Relaxed structures: F-43m BN(110) on Pnma MoO3(100)

3 cells of BN(110) on 2 of MoO3(100), with [001] along [010]; the film is strained by +2.1% and +1.9% in the plane and −0.3% along its normal. The learned potential PET-MAD placed the film on the substrate, for up to three pairs of terminations. DFT then relaxed up to 6 Å on each side of the interface, with the rest of the substrate held and the rest of the film rigid, and the same atoms of each slab alone.

The interface (33 B, 12 Mo, 33 N and 36 O atoms), relaxed in r2SCAN+rVV10:
114
Lattice="3.6869 0 0 0 7.8029 0 0 0 48" pbc="T T F"
O 0.919 0.112 7.039
O 0.919 4.014 7.039
Mo 0.919 0.282 8.695
Mo 0.919 4.184 8.695
O 0.918 2.015 8.912
O 0.918 5.917 8.912
O 2.762 3.886 9.236
O 2.762 7.787 9.236
O 0.917 0.001 11.073
O 0.917 3.903 11.073
O 2.76 1.88 11.373
O 2.76 5.781 11.373
Mo 2.764 3.609 11.601
Mo 2.764 7.51 11.601
O 2.765 3.767 13.266
O 2.765 7.669 13.266
O 0.922 1.817 13.86
O 0.922 5.718 13.86
Mo 0.922 1.651 15.526
Mo 0.922 5.553 15.526
O 0.922 3.819 15.749
O 0.922 7.721 15.749
O 2.765 1.95 16.057
O 2.765 5.852 16.057
O 0.922 1.951 17.877
O 0.922 5.853 17.877
O 2.765 0.082 18.185
O 2.765 3.984 18.185
Mo 2.765 2.25 18.408
Mo 2.765 6.152 18.408
O 2.765 2.085 20.074
O 2.765 5.986 20.074
O 0.922 0.134 20.669
O 0.922 4.035 20.669
Mo 0.926 0.293 22.327
Mo 0.928 4.185 22.331
O 0.926 2.045 22.527
O 0.926 5.942 22.538
O 2.772 0.089 22.924
O 2.774 3.886 22.916
O 0.937 0.063 24.717
O 0.933 3.88 24.651
O 2.787 5.809 24.709
Mo 2.793 7.48 25.144
Mo 2.786 3.683 25.187
O 2.768 1.943 25.356
O 2.731 4.287 26.814
O 2.738 7.247 26.861
N 1.124 0.554 28.212
N 1.126 3.112 28.191
B 1.911 4.414 28.179
N 1.16 5.738 28.18
B 1.918 7.064 28.186
B 1.79 1.836 28.387
B 0.147 0.522 29.38
N 2.938 1.831 29.385
B 0.149 3.142 29.37
N 2.947 4.439 29.385
B 0.176 5.736 29.351
N 2.942 7.031 29.397
N 1.083 0.536 30.699
B 1.996 1.836 30.698
N 1.081 3.134 30.694
B 2.01 4.436 30.671
N 1.093 5.735 30.69
B 2.009 7.034 30.675
B 0.165 0.534 31.95
N 2.93 1.835 31.95
B 0.165 3.135 31.95
N 2.93 4.436 31.95
B 0.165 5.736 31.95
N 2.93 7.037 31.95
N 1.087 0.534 33.223
B 2.009 1.835 33.223
N 1.087 3.135 33.223
B 2.009 4.436 33.223
N 1.087 5.736 33.223
B 2.009 7.037 33.223
B 0.165 0.534 34.496
N 2.93 1.835 34.496
B 0.165 3.135 34.496
N 2.93 4.436 34.496
B 0.165 5.736 34.496
N 2.93 7.037 34.496
N 1.087 0.534 35.769
B 2.009 1.835 35.769
N 1.087 3.135 35.769
B 2.009 4.436 35.769
N 1.087 5.736 35.769
B 2.009 7.037 35.769
B 0.165 0.534 37.042
N 2.93 1.835 37.042
B 0.165 3.135 37.042
N 2.93 4.436 37.042
B 0.165 5.736 37.042
N 2.93 7.037 37.042
N 1.085 0.535 38.303
B 2.004 1.835 38.288
N 1.085 3.136 38.303
B 2.004 4.436 38.288
N 1.085 5.736 38.303
B 2.004 7.037 38.288
B 0.161 0.535 39.631
N 2.957 1.835 39.617
B 0.161 3.136 39.631
N 2.957 4.436 39.617
B 0.161 5.737 39.631
N 2.957 7.037 39.617
B 1.814 1.835 40.611
B 1.814 4.436 40.611
B 1.814 7.037 40.611
N 1.16 0.535 40.821
N 1.16 3.136 40.821
N 1.16 5.737 40.821

The strained slab of F-43m BN(110) alone (33 B and 33 N atoms), relaxed in r2SCAN+rVV10:
66
Lattice="3.6869 0 0 0 7.8029 0 0 0 25.92" pbc="T T F"
N 1.197 0.506 6.631
N 1.198 3.108 6.632
N 1.197 5.709 6.632
B 1.857 1.807 6.833
B 1.857 4.409 6.834
B 1.857 7.01 6.833
B 0.194 0.507 7.816
N 2.991 1.807 7.837
B 0.194 3.108 7.816
N 2.991 4.408 7.837
B 0.193 5.708 7.816
N 2.991 7.009 7.837
N 1.121 0.507 9.153
B 2.038 1.808 9.162
N 1.121 3.108 9.152
B 2.038 4.408 9.162
N 1.121 5.708 9.153
B 2.038 7.009 9.162
B 0.205 0.507 10.414
N 2.97 1.807 10.414
B 0.205 3.108 10.414
N 2.97 4.408 10.414
B 0.205 5.709 10.414
N 2.97 7.009 10.414
N 1.126 0.507 11.687
B 2.048 1.807 11.687
N 1.126 3.108 11.687
B 2.048 4.408 11.687
N 1.126 5.709 11.687
B 2.048 7.009 11.687
B 0.205 0.507 12.96
N 2.97 1.807 12.96
B 0.205 3.108 12.96
N 2.97 4.408 12.96
B 0.205 5.709 12.96
N 2.97 7.009 12.96
N 1.126 0.507 14.233
B 2.048 1.807 14.233
N 1.126 3.108 14.233
B 2.048 4.408 14.233
N 1.126 5.709 14.233
B 2.048 7.009 14.233
B 0.205 0.507 15.507
N 2.97 1.807 15.507
B 0.205 3.108 15.507
N 2.97 4.408 15.507
B 0.205 5.709 15.507
N 2.97 7.009 15.507
N 1.124 0.507 16.767
B 2.043 1.808 16.752
N 1.124 3.108 16.767
B 2.043 4.409 16.752
N 1.124 5.709 16.767
B 2.043 7.01 16.752
B 0.2 0.507 18.095
N 2.996 1.807 18.081
B 0.2 3.108 18.095
N 2.996 4.408 18.081
B 0.2 5.709 18.095
N 2.996 7.009 18.081
B 1.854 1.808 19.075
B 1.854 4.409 19.075
B 1.854 7.009 19.075
N 1.2 0.507 19.285
N 1.2 3.108 19.285
N 1.2 5.709 19.285
